Relaxed surfaces of Hf3C2O3CaMg (R3m)

Miller indices refer to the conventional cell with roughly a = 3.3 Å, c = 39.6 Å. A slab's termination, or an adsorbate's site, needn't be the most stable one. Unless it was free, the lattice is the bulk crystal's, which may come from another functional.

A (0001) slab (4 C, 2 Ca, 6 Hf, 2 Mg and 6 O atoms), relaxed in r2SCAN with the first 6 atoms held:
20
Lattice="3.2503 0 0 0 5.6297 0 0 0 28.2201" pbc="T T F"
Hf 0 1.877 12.78
Hf 1.625 4.691 12.78
C 1.625 0.938 13.894
C 0 3.753 13.894
Hf 0 0 15.307
Hf 1.625 2.815 15.307
Ca 0 0.122 7.718
O 1.625 4.765 9
O 0 1.725 9.168
Mg 0 3.6 9.841
Mg 1.625 0.958 10.114
O 1.625 2.814 11.385
O 0 0.013 11.453
C 0 1.898 16.681
C 1.625 4.673 16.701
Hf 1.625 0.924 17.86
Hf 0 3.78 17.928
O 0 0.077 19.115
O 1.625 2.698 19.249
Ca 0 1.729 20.638

A (0001) slab (2 C, 1 Ca, 3 Hf, 1 Mg and 3 O atoms), relaxed in r2SCAN with the first 4 atoms held:
10
Lattice="3.2503 0 0 -1.6252 2.8149 0 0 0 26.8364" pbc="T T F"
O 0 0 11.253
Hf 0 1.877 12.78
C 1.625 0.938 13.894
Hf 0 0 15.307
Ca 0 0 7.433
O 0 1.877 8.951
Mg 1.625 0.938 10.056
C 0 1.877 16.637
Hf 1.625 0.938 18.009
O 0 0 18.947

A (1 0 -1 10) slab (10 C, 5 Ca, 15 Hf, 5 Mg and 15 O atoms), relaxed in r2SCAN with the first 10 atoms held:
50
Lattice="3.2503 0 0 0 16.1951 0 0 0 24.4019" pbc="T T F"
O 0 3.395 12.099
O 0 0.015 12.199
Ca 1.625 1.687 12.162
Mg 1.625 4.883 12.192
Hf 1.625 8.156 12.168
Hf 1.625 11.303 12.233
C 0 12.981 12.192
O 0 6.369 12.287
C 0 9.608 12.287
Hf 1.625 14.444 12.303
Ca 1.625 14.666 7.345
C 0 9.719 7.54
O 0 0.238 7.646
C 0 6.342 7.623
Hf 1.625 8.048 7.734
Hf 1.625 11.188 7.697
O 0 12.982 7.707
Mg 1.625 1.688 7.799
Hf 1.625 4.925 7.823
O 0 3.227 7.889
Ca 0 0.004 9.871
O 1.625 1.781 9.895
Hf 0 6.557 9.932
Hf 0 9.668 9.949
C 1.625 11.348 9.862
O 1.625 14.533 9.886
Mg 0 3.211 9.966
O 1.625 4.786 9.985
C 1.625 8.04 9.957
Hf 0 12.838 9.956
O 1.625 4.998 14.345
Ca 0 3.373 14.487
Mg 0 6.42 14.479
O 1.625 8.001 14.479
Hf 0 9.762 14.474
Hf 0 12.934 14.512
C 1.625 14.564 14.517
O 1.625 1.611 14.568
C 1.625 11.244 14.591
Hf 0 16.064 14.556
O 0 6.569 16.54
Mg 1.625 7.992 16.577
Hf 1.625 1.486 16.72
O 0 9.501 16.658
Hf 1.625 11.381 16.75
Hf 1.625 14.543 16.737
O 0 3.19 16.766
C 0 0.042 16.871
C 0 12.837 16.921
Ca 1.625 4.928 17.027

A (10-17) slab (10 C, 5 Ca, 15 Hf, 5 Mg and 15 O atoms), relaxed in r2SCAN with the first 19 atoms held:
50
Lattice="3.2503 0 0 -1.6252 14.7439 0 0 0 27.2957" pbc="T T F"
Hf 0 11.566 11.302
O 1.625 13.328 11.474
Ca 1.625 0.241 11.698
O 0 1.938 11.901
Mg 1.625 3.393 12.225
O 0 4.846 12.55
Hf 1.625 6.63 12.71
C 0 8.046 13.054
Hf 1.625 9.729 13.265
C 0 11.393 13.485
Hf 1.625 12.82 13.823
O 0 14.582 13.994
Ca 0 1.495 14.218
O 1.625 3.192 14.421
Mg 0 4.647 14.745
O 1.625 6.1 15.07
Hf 0 7.884 15.23
C 1.625 9.3 15.574
Hf 0 10.983 15.785
O 0 2.722 7.839
Hf 1.625 4.041 7.962
C 0 5.592 8.027
Hf 1.625 7.228 8.322
C 0 8.891 8.384
Hf 1.625 10.317 8.796
O 0 12.032 9.006
Ca 1.625 13.71 9.066
O 1.625 0.598 9.52
Mg 0 1.954 9.663
O 1.625 3.724 10.064
Hf 0 5.411 10.275
C 1.625 6.869 10.511
Hf 0 8.471 10.768
C 1.625 10.138 10.95
C 1.625 12.596 16.022
Hf 0 14.077 16.282
O 0 1.04 16.555
Ca 1.625 2.787 16.734
O 0 4.369 16.871
Mg 1.625 5.822 17.176
O 0 7.25 17.342
Hf 1.625 9.18 17.828
C 0 10.598 18.14
Hf 1.625 12.268 18.212
C 0 13.905 18.6
Hf 0 0.6 18.66
O 1.625 2.235 18.98
O 1.625 5.533 19.235
Ca 0 3.914 19.388
Mg 0 6.942 19.434
